Relaxed structures: amorphous Sn63In24Ga13 oxide

A learned potential made each cell by melting and quenching, and DFT then relaxed it at 0 K.

A cell of the glass, with its volume free (Ga5In9O67Sn23), relaxed in r2SCAN+rVV10:
104
Lattice="10.9619 0 0 0 10.9619 0 0 0 10.9619" pbc="T T T"
Sn 9.458 3.666 0.036
Sn 1.325 2.085 0.143
O 3.341 6.57 0.138
O 3.12 9.606 0.066
O 0.176 7.564 0.308
O 7.989 2.399 0.44
O 7.238 10.486 0.363
Sn 1.471 5.899 0.489
Sn 4.091 0.361 0.554
O 2.35 3.973 0.647
O 5.897 8.006 0.583
In 1.024 9.654 0.735
O 5.541 1.741 0.785
O 8.149 4.995 1.045
O 10.648 5.046 1.017
O 9.944 10.169 1.05
Sn 9.165 6.734 1.235
O 10.597 2.293 1.287
Sn 3.945 8.183 1.275
O 4.955 4.386 1.528
O 2.332 0.876 1.635
In 6.793 3.426 1.888
O 4.844 10.111 1.957
Sn 6.729 9.449 2.075
Sn 9.511 0.804 2.237
O 1.999 8.574 2.21
O 1.898 5.851 2.508
O 8.008 7.932 2.517
Sn 3.338 4.156 2.686
O 8.414 2.352 2.87
O 10.184 6.724 3.004
O 4.697 7.683 3.028
O 1.62 3.198 3.131
O 8.076 10.61 3.144
In 0.147 4.623 3.152
O 0.165 0.548 3.439
Sn 2.224 1.301 3.62
O 4.001 2.463 3.723
Sn 1.029 7.612 3.685
O 6.995 4.341 3.802
Ga 8.987 8.126 4.132
O 4.2 5.156 4.155
O 6.174 9.491 4.246
O 10.644 8.982 4.266
O 3.294 10.628 4.44
O 9.835 3.999 4.549
Sn 4.326 8.857 4.659
Sn 8.165 2.944 4.768
O 6.476 1.836 4.885
In 6.196 5.871 4.858
O 0.863 5.952 4.941
O 2.568 7.876 4.917
Sn 7.276 10.915 5.161
O 9.01 1.069 5.303
O 8.244 6.759 5.303
Sn 10.813 0.066 5.43
Ga 4.906 2.83 5.382
O 1.532 1.334 5.474
Sn 3.065 6.015 5.564
O 8.578 9.33 5.69
O 4.92 7.177 5.782
In 10.01 5.337 6.082
O 2.731 4.164 6.196
Ga 2.846 0.121 6.27
O 5.687 4.306 6.377
O 4.19 1.609 6.549
O 1.163 9.871 6.459
O 8.323 3.657 6.7
O 3.977 9.5 6.816
O 6.488 10.878 6.933
Sn 8.324 7.957 7.117
O 0.046 4.006 7.308
O 10.603 0.816 7.382
O 10.028 6.96 7.356
O 2.617 6.513 7.483
Sn 1.811 4.58 7.919
O 7.246 6.431 7.898
Ga 3.246 8.172 8.028
O 2.541 0.565 8.099
In 9.666 2.481 8.087
Sn 6.875 4.38 8.079
Ga 5.582 9.822 8.053
Sn 0.827 10.51 8.399
Sn 4.058 1.846 8.512
O 7.337 8.945 8.627
O 10.129 9.286 8.708
O 3.365 3.778 8.845
O 5.92 2.721 8.931
O 4.889 8.228 8.881
O 1.754 8.734 8.939
In 0.093 7.445 9.071
O 8.474 0.894 9.181
O 8.583 4.012 9.197
O 5.161 0.207 9.414
O 1.045 5.639 9.493
O 5.915 5.368 9.697
Sn 6.531 7.304 9.741
O 0.077 2.998 9.799
In 8.834 9.934 10.13
Sn 6.824 1.305 10.204
O 0.756 0.255 10.302
O 3.201 1.767 10.372
O 8.499 7.538 10.49
In 4.236 4.581 10.569

A cell of the glass, with its volume free (Ga4In8O62Sn22), relaxed in r2SCAN+rVV10:
96
Lattice="10.6833 0 0 0 10.6833 0 0 0 10.6833" pbc="T T T"
O 1.092 0.609 0.017
Ga 4.206 7.583 0.071
Sn 6.394 9.885 0.138
In 9.159 7.258 0.25
O 2.003 3.576 0.734
O 7.93 5.505 0.77
O 7.472 8.371 0.784
O 2.454 9.008 0.868
O 3.434 6.15 1.171
Sn 5.62 2.143 1.298
Sn 0.527 9.543 1.334
O 3.698 0.699 1.514
O 4.978 8.587 1.525
In 9.663 2.308 1.796
O 7.504 2.866 1.768
O 6.445 0.333 1.969
O 10.333 7.811 1.955
O 9.895 0.16 2.075
O 5.793 5.641 2.385
In 2.592 2.485 2.647
O 4.526 3.248 2.579
O 9.667 4.339 2.602
Sn 7.643 4.693 2.606
In 6.46 7.645 2.638
Sn 3.53 9.521 2.678
O 1.982 4.688 3.084
Sn 3.86 5.505 3.081
O 1.605 10.056 3.07
O 0.63 2.171 3.171
O 7.845 8.981 3.388
Ga 9.397 7.902 3.523
O 8.121 6.442 3.562
O 3.428 7.55 3.621
Sn 0.047 0.389 4.033
Sn 6.957 10.628 4.01
Sn 0.269 4.819 4.112
O 4.97 9.71 4.107
O 8.818 1.07 4.198
O 3.373 1.494 4.425
O 6.495 1.814 4.538
O 7.201 4.203 4.643
O 10.426 6.694 4.678
O 5.85 7.104 4.682
O 10.194 9.21 4.659
O 4.095 4.651 4.892
Ga 8.152 2.552 5.165
O 9.738 3.535 5.171
In 4.885 2.751 5.295
Sn 4.323 8.124 5.425
Sn 7.266 6.01 5.499
O 0.842 0.826 5.804
O 1.242 4.713 5.884
O 7.085 9.939 5.904
O 2.768 9.368 6.022
Sn 2.889 0.706 6.223
Sn 10.214 8.044 6.252
In 0.445 2.848 6.524
O 3.146 6.68 6.468
O 8.319 7.447 6.454
Sn 3.049 4.697 6.748
O 4.767 1.103 6.943
O 2.484 2.613 6.882
O 8.309 1.9 6.971
O 4.799 3.868 7.255
O 6.476 5.763 7.288
O 4.989 8.367 7.311
O 9.778 9.712 7.384
Sn 7.921 10.631 7.474
O 0.506 7.181 7.71
O 9.939 4.164 7.925
In 2.666 8.118 7.872
Sn 6.668 7.561 8.096
O 0.293 1.726 8.348
Ga 10.152 5.852 8.572
O 1.996 9.974 8.604
In 5.061 2.399 8.673
O 2.063 4.397 8.827
Sn 8.988 2.657 8.859
O 7.178 9.346 8.872
O 7.203 3.447 8.962
Sn 0.024 10.46 9.008
O 8.411 6.531 9.061
O 8.768 0.66 9.269
O 3.229 1.718 9.505
O 2.88 7.019 9.571
Sn 1.438 2.625 9.778
O 5.699 6.766 9.79
O 4.589 9.36 9.887
Sn 6.642 5.022 10.017
O 5.935 1.087 10.214
O 0.138 5.969 10.324
O 10.346 8.982 10.273
Sn 3.072 10.601 10.324
O 10.111 2.905 10.531
O 5.206 3.696 10.564
Sn 2.052 5.467 10.583

A cell of the glass, with its volume free (Ga5In9O65Sn22), relaxed in r2SCAN+rVV10:
101
Lattice="10.931 0 0 0 10.931 0 0 0 10.931" pbc="T T T"
O 5.729 9.154 0.044
Sn 7.153 10.642 0.137
O 2.9 10.927 0.308
O 0.877 2.498 0.524
O 3.709 3.136 0.465
O 2.367 5.353 0.474
Sn 9.733 2.725 0.722
In 6.626 7.387 0.676
O 0.719 9.394 0.745
Sn 1.02 0.423 0.834
O 10.319 4.799 0.917
O 8.308 9.152 0.893
In 4.051 9.366 1.234
O 5.133 0.449 1.428
In 4.445 4.817 1.471
O 10.144 0.854 1.571
Sn 0.686 6.208 1.551
O 7.628 1.157 1.776
O 4.84 6.881 1.832
O 7.603 6.688 2.365
O 10.378 7.7 2.377
O 5.378 3.329 2.7
O 9.585 3.04 2.753
O 1.977 7.379 2.751
Sn 8.555 8.529 2.822
Ga 0.813 8.952 2.756
O 1.564 10.651 2.86
Sn 5.993 1.439 2.954
O 6.844 9.645 3.109
Sn 8.999 1.085 3.323
O 4.092 9.111 3.279
O 3.447 5.14 3.375
O 0.586 5.255 3.437
Sn 3.914 7.094 3.594
O 9.503 10.094 3.846
O 1.973 2.373 3.851
Sn 0.246 3.32 3.989
Ga 7.159 6.279 4.119
In 3.802 3.242 4.219
O 4.55 1.126 4.317
O 7.397 1.909 4.404
Ga 5.682 9.209 4.476
O 5.656 7.266 4.633
O 8.575 7.405 4.596
In 2.523 0.247 4.684
O 10.392 1.455 4.734
O 0.622 8.525 4.686
Sn 1.196 6.561 4.889
O 7.65 5.115 5.467
O 3.062 7.042 5.531
O 10.241 3.876 5.627
O 4.99 4.018 5.702
O 3.832 9.65 5.691
Sn 10.316 9.813 5.74
O 6.611 10.014 5.86
O 1.871 4.748 6.045
Sn 6.893 3.367 6.208
O 1.089 10.697 6.218
O 10.859 6.454 6.387
Ga 9.947 2.021 6.485
Sn 8.855 6.783 6.513
In 5.021 0.346 6.631
O 3.155 1.318 6.55
O 9.017 8.777 6.767
In 3.752 5.174 6.871
O 9.557 0.304 7.106
O 6.352 1.714 7.206
O 8.595 2.935 7.289
Sn 0.239 4.545 7.29
O 7.105 7.292 7.358
Sn 3.533 8.568 7.38
O 0.57 2.438 7.464
Ga 6.987 9.164 7.5
Sn 1.761 0.818 7.932
O 4.566 6.781 8.001
O 5.163 9.566 8.047
O 6.347 4.101 8.114
O 9.344 5.484 8.053
O 2.131 7.337 8.41
O 2.43 9.897 8.521
O 3.123 4.666 8.841
In 6.517 5.963 8.795
O 10.531 8.858 8.785
In 7.433 2.436 8.99
Sn 9.599 10.555 9.003
O 7.706 9.89 9.087
O 2.854 1.92 9.295
O 0.423 4.443 9.292
O 0.46 0.44 9.62
Sn 3.42 6.43 9.797
Sn 1.227 8.632 9.823
O 6.056 1.186 10.021
Sn 9.677 5.569 10.061
O 8.711 1.049 10.209
Sn 2.058 3.607 10.203
O 7.938 6.54 10.222
O 8.598 3.699 10.337
O 5.238 5.841 10.521
O 0.226 6.927 10.618
Sn 4.238 1.365 10.723
O 2.972 8.09 10.82

A cell of the glass, with its volume free (Ga4In8O64Sn23), relaxed in r2SCAN+rVV10:
99
Lattice="10.9149 0 0 0 10.9149 0 0 0 10.9149" pbc="T T T"
O 5.484 6.61 0.015
O 9.206 9.633 0.024
O 10.782 1.34 0.14
O 7.577 4.646 0.361
O 5.366 1.423 0.96
O 9.582 7.134 0.997
O 4.437 4.28 1.136
Sn 4.41 10.427 1.119
O 2.29 6.359 1.28
O 3.705 8.513 1.323
O 1.33 2.926 1.377
O 0.929 8.685 1.431
Sn 9.194 5.104 1.483
In 4.358 6.509 1.727
Sn 9.879 9.217 1.837
Ga 10.7 1.796 1.989
O 9.331 3.069 2.22
Sn 5.138 2.901 2.352
O 3.234 0.469 2.501
O 10.719 0.01 2.556
O 5.508 9.62 2.59
O 0.044 5.248 2.67
In 1.733 10.08 2.839
O 8.095 5.997 2.926
Sn 1.173 6.974 2.85
O 8.196 9.284 2.924
Sn 1.565 3.882 3.105
O 6.731 3.727 3.176
O 10.442 8.013 3.446
O 4.835 5.786 3.543
O 3.386 3.032 3.604
O 5.499 1.428 3.746
Sn 6.69 10.607 3.671
O 0.46 2.346 3.856
O 2.24 8.358 3.906
Sn 8.551 7.61 4.006
In 8.514 3.063 4.13
O 2.162 5.547 4.051
O 8.084 1.007 4.209
Ga 6.601 5.319 4.2
Sn 3.678 1.183 4.521
O 6.672 7.26 4.597
O 1.952 0.119 4.816
O 8.18 4.827 5.265
Sn 3.82 5.667 5.294
O 4.548 10.424 5.386
O 7.124 9.785 5.497
O 10.01 10.44 5.473
Sn 0.421 1.185 5.602
O 5.449 4.537 5.657
In 2.772 9.058 5.846
O 9.101 7.733 5.894
O 9.48 2.187 6.014
O 4.229 7.522 5.988
Sn 8.279 0.436 6.199
Sn 6.151 8.104 6.317
O 3.793 1.961 6.467
O 1.065 2.836 6.62
O 2.568 5.189 6.742
O 1.156 8.091 6.787
O 6.637 1.412 6.882
O 10.515 5.204 7.008
Sn 8.658 6.006 6.962
Sn 10.459 9.223 7.129
O 0.729 0.138 7.28
Sn 4.929 0.23 7.292
Ga 10.224 3.408 7.287
In 6.189 3.533 7.357
O 6.771 6.531 7.351
O 3.197 10.114 7.618
Sn 2.761 3.364 7.737
O 8.262 4.154 7.879
O 5.836 9.314 7.865
O 8.895 10.433 7.926
In 1.153 6.3 8
O 9.791 7.469 8.149
O 4.466 4.191 8.428
O 10.156 2.374 8.857
Sn 1.992 10.911 8.943
O 4.684 1.008 9.046
O 1.574 4.445 9.059
O 2.123 1.968 9.237
O 0.233 9.862 9.295
O 3.674 7.841 9.359
O 6.424 2.978 9.474
O 7.564 7.744 9.638
Sn 9.66 0.316 9.697
Sn 5.662 8.25 9.709
O 0.755 7.275 9.848
In 8.444 3.34 9.907
Sn 9.478 7.785 10.056
Ga 6.14 1.148 10.152
O 8.014 1.218 10.308
Sn 0.753 3.098 10.307
In 5.517 4.652 10.304
O 5.799 10.045 10.631
O 10.169 4.392 10.724
O 2.651 10.243 10.719
Sn 2.306 8.089 10.817

A cell of the glass, with its volume free (Ga5In9O65Sn22), relaxed in r2SCAN+rVV10:
101
Lattice="10.8898 0 0 0 10.8898 0 0 0 10.8898" pbc="T T T"
Sn 9.707 7.919 0.017
Sn 4.887 2.746 0.068
O 4.97 6.685 0.066
O 0.842 8.284 0.114
In 2.907 10.827 0.315
O 7.758 7.139 0.368
O 1.087 3.447 0.5
O 6.25 4.29 0.594
O 6.462 1.588 0.718
In 8.141 0.238 0.922
O 3.813 4.271 1.23
O 1.084 0.475 1.274
Sn 10.634 2.116 1.267
O 8.964 3.535 1.437
O 3.011 9.072 1.435
O 3.936 1.632 1.553
Sn 1.885 7.281 1.612
O 9.294 9.212 1.557
Sn 5.189 5.593 1.883
O 6.073 8.515 1.875
Sn 2.174 3.837 2.212
O 9.678 6.72 2.191
O 9.542 0.934 2.409
O 3.713 6.874 2.526
Sn 7.923 7.641 2.46
Sn 5.634 1.21 2.566
O 1.252 5.577 2.636
In 0.096 10.052 2.629
O 7.027 5.729 2.722
O 7.235 0.094 2.881
Sn 4.288 8.841 2.938
O 0.676 2.778 3.047
Sn 7.912 3.826 3.112
O 5.985 3.098 3.234
O 1.002 8.233 3.158
O 4.563 10.744 3.532
Ga 10.555 6.074 3.66
O 3.108 3.078 3.862
Ga 8.662 0.515 4.129
O 9.255 4.801 4.192
O 4.795 5.215 4.164
O 8.196 8.326 4.235
O 5.468 8.025 4.308
O 10.236 10.461 4.529
O 8.194 2.352 4.635
O 3.011 9.15 4.6
Sn 1.464 2.6 4.979
Sn 4.761 3.445 5.017
Ga 1.545 8.07 5.089
Ga 4.566 6.706 5.219
O 0.049 6.913 5.236
O 2.056 0.725 5.276
O 5.267 1.525 5.391
Sn 3.865 10.808 5.488
O 0.822 4.389 5.608
Sn 6.849 8.795 5.602
O 7.577 10.784 5.6
O 2.812 6.721 5.654
O 10.687 1.97 5.883
In 9.657 3.76 5.964
O 6.314 3.743 6.349
O 6.002 6.762 6.39
In 0.276 10.85 6.438
Sn 7.032 1.61 6.538
O 3.233 3.343 6.483
O 5.141 9.594 6.487
O 0.896 8.895 6.685
In 2.153 5.296 6.983
O 9.076 5.514 7.02
O 8.179 8.296 6.958
In 10.124 7.482 7.119
Sn 7.145 5.406 7.171
O 3.685 0.61 7.459
O 8.466 2.691 7.479
O 9.514 0.16 7.777
O 6.527 0.511 8.19
O 1.012 1.344 8.248
Sn 2.829 2.299 8.275
O 0.812 6.451 8.325
O 3.574 6.405 8.395
In 8.072 9.731 8.457
Sn 4.821 10.182 8.537
O 1.755 3.974 8.588
Sn 9.976 1.854 8.7
O 6.014 8.535 8.748
O 9.722 8.43 9.017
O 6.758 5.431 9.077
O 4.506 3.733 9.244
O 2.897 9.412 9.195
Sn 2.155 7.618 9.318
Ga 4.862 5.563 9.445
O 9.882 3.709 9.468
Sn 0.604 4.866 9.929
O 3.51 1.513 9.954
O 7.7 9.69 10.476
O 9.631 1.236 10.596
O 9.967 5.946 10.566
O 4.942 10.166 10.608
In 8.17 4.854 10.708
Sn 6.099 8.433 10.741
O 2.107 6.097 10.779

A cell of the glass, with its volume free (Ga5In9O67Sn23), relaxed in r2SCAN+rVV10:
104
Lattice="11.0344 0 0 0 11.0344 0 0 0 11.0344" pbc="T T T"
Sn 3.252 2.341 0.244
O 6.01 11.011 0.207
Sn 7.237 1.872 0.262
O 2.033 6.746 0.353
Sn 9.344 4.651 0.545
O 5.448 6.504 0.493
O 8.732 6.613 0.647
Sn 7.681 9.948 0.57
O 5.332 2.558 0.809
O 1.555 9.767 1.035
O 7.628 3.684 1.196
Sn 5.732 4.532 1.18
Sn 1.585 4.821 1.175
Sn 4.496 10.3 1.281
O 9.452 9.575 1.35
O 10.436 1.098 1.481
O 3.422 0.844 1.647
O 1.863 2.892 1.665
O 3.937 8.467 1.724
O 6.872 8.612 1.933
O 7.679 0.609 2.016
In 1.388 0.78 2.048
O 3.932 4.702 2.143
O 10.722 4.754 2.121
Ga 5.543 7.36 2.094
Sn 1.925 8.137 2.148
In 8.849 7.861 2.459
O 0.011 7.745 2.607
O 6.598 5.554 2.737
Sn 9.599 10.957 2.913
O 1.905 6.1 2.957
O 5.214 10.48 3.287
Ga 10.946 6.074 3.44
O 4.686 7.117 3.677
O 0.428 10.943 3.692
O 6.206 2.615 3.78
Sn 6.71 0.739 3.866
O 9.08 6.44 3.894
O 8.614 9.505 3.921
Sn 3.579 5.494 3.988
O 2.409 9.087 3.969
O 8.761 1.158 4.284
Sn 6.935 4.376 4.317
O 8.878 4.05 4.703
In 4.436 8.946 4.674
O 2.504 4.199 5.124
O 5.054 4.62 5.109
O 0.199 5.773 5.237
Ga 1.268 10.102 5.185
Ga 9.376 2.433 5.424
O 6.551 10.971 5.683
O 2.429 0.574 5.777
O 0.11 2.66 5.842
O 6.045 8.075 5.786
In 7.798 9.148 5.8
Sn 9.256 5.932 5.858
O 3.612 6.687 5.927
O 7.26 5.489 6.071
Ga 3.81 3.531 6.287
O 0.92 8.596 6.381
O 9.287 7.824 6.487
O 10.909 10.846 6.479
Sn 0.969 4.466 6.556
O 3.721 9.33 6.669
Sn 5.525 6.353 6.767
O 4.824 2.069 6.936
O 8.297 2.336 6.927
Sn 3.899 0.243 7.227
Sn 0.988 1.359 7.186
Sn 2.495 7.72 7.264
O 2.193 3.057 7.415
O 10.095 4.811 7.364
In 7.311 0.672 7.644
O 4.641 4.645 7.628
O 8.48 10.013 7.627
Sn 10.369 9.232 7.732
O 1.588 5.953 7.864
O 5.557 10.729 8.215
O 2.226 0.115 8.316
O 6.626 7.102 8.323
O 10.71 1.953 8.616
In 9.096 3.385 8.563
O 4.085 7.292 8.557
Sn 5.215 3.123 8.826
O 1.559 8.397 8.992
O 9.892 7.681 9.11
In 5.399 8.88 9.087
O 6.984 2.267 9.218
O 3.961 1.803 9.519
O 10.899 10.309 9.512
In 0.58 6.62 9.638
O 8.409 5.012 9.683
Sn 8.091 6.965 9.704
O 5.498 4.573 10.128
Sn 1.869 10.12 10.061
In 3.883 6.021 10.189
O 7.197 8.7 10.161
O 8.446 0.412 10.423
Sn 10.444 1.057 10.446
O 3.849 9.741 10.366
O 0.119 4.902 10.64
O 9.345 2.779 10.669
O 2.828 4.26 10.653
O 1.499 1.049 10.778
